Relaxed point defects in ScGeTe3 (R-3)

Each is one defect in a periodic cell, named by the atoms that it adds and removes. Nearby atoms may have rearranged, and its site needn't be the most stable one. Unless it was free, the lattice is the bulk crystal's, which may come from another functional.

One Ge vacancy (Ge13Sc14Te42), relaxed in r2SCAN+rVV10:
69
Lattice="3.5454 10.2348 -7.1248 -7.0909 8.1878 7.1248 10.6363 2.047 7.1248" pbc="T T T"
Te 3.453 11.268 -5.637
Te 1.07 6.108 -1.865
Te 4.782 8.326 -1.896
Te 1.232 10.109 -1.858
Te 8.346 10.132 -1.89
Te 4.535 12.279 -1.857
Te 1.178 14.442 -1.852
Ge 3.574 6.151 -1.226
Ge 7.044 12.245 -1.213
Ge -0.049 12.258 -1.179
Sc 0.157 3.997 -0.052
Sc 0 8.147 0.008
Sc 7.11 8.195 -0.045
Sc 3.525 10.216 0.013
Sc 3.495 14.338 0.01
Sc -0.042 16.376 0.016
Sc 10.69 10.167 0.053
Ge 3.578 6.15 1.169
Ge -0.018 12.283 1.213
Ge 7.079 12.303 1.184
Te 2.377 3.956 1.836
Te -0.998 5.981 1.833
Te 6.065 6.163 1.847
Te 12.848 10.036 1.785
Te 5.864 10.122 1.847
Te -0.992 18.575 1.837
Te 9.322 8.243 1.876
Te 2.301 8.281 1.87
Te -1.24 10.093 1.87
Te 2.485 12.284 1.866
Te 9.589 12.266 1.863
Te -1.258 14.442 1.899
Te 5.806 14.449 1.864
Te 2.23 16.324 1.889
Te -5.748 10.369 5.104
Te 4.639 4.227 5.162
Te -2.474 8.151 5.229
Te -2.23 12.205 5.211
Te 1.083 14.324 5.243
Te 4.785 16.48 5.207
Te 8.145 2.042 5.32
Te 1.241 6.018 5.278
Te 4.637 8.141 5.27
Te 1.274 10.334 5.255
Te 8.352 10.291 5.266
Te 4.807 12.158 5.261
Te 8.106 14.327 5.276
Te 8.375 5.891 5.361
Te 8.249 18.45 5.468
Ge 7.138 8.115 5.945
Ge 0.005 8.191 5.929
Ge 3.572 14.331 5.94
Sc 6.801 4.016 6.952
Sc -3.475 10.26 7.03
Sc 3.585 10.22 7.113
Sc 0.042 12.297 7.114
Sc 7.102 12.265 7.126
Sc 3.507 6.163 7.157
Sc 7.008 16.423 7.2
Ge 7.129 8.11 8.329
Ge 0.006 8.203 8.322
Ge 3.567 14.323 8.336
Te 5.893 5.926 8.972
Te 2.503 8.2 9.008
Te 5.886 10.275 8.985
Te -1.213 10.383 8.969
Te 2.332 12.144 8.975
Te 6.057 14.256 9.005
Ge 3.524 10.448 13.236
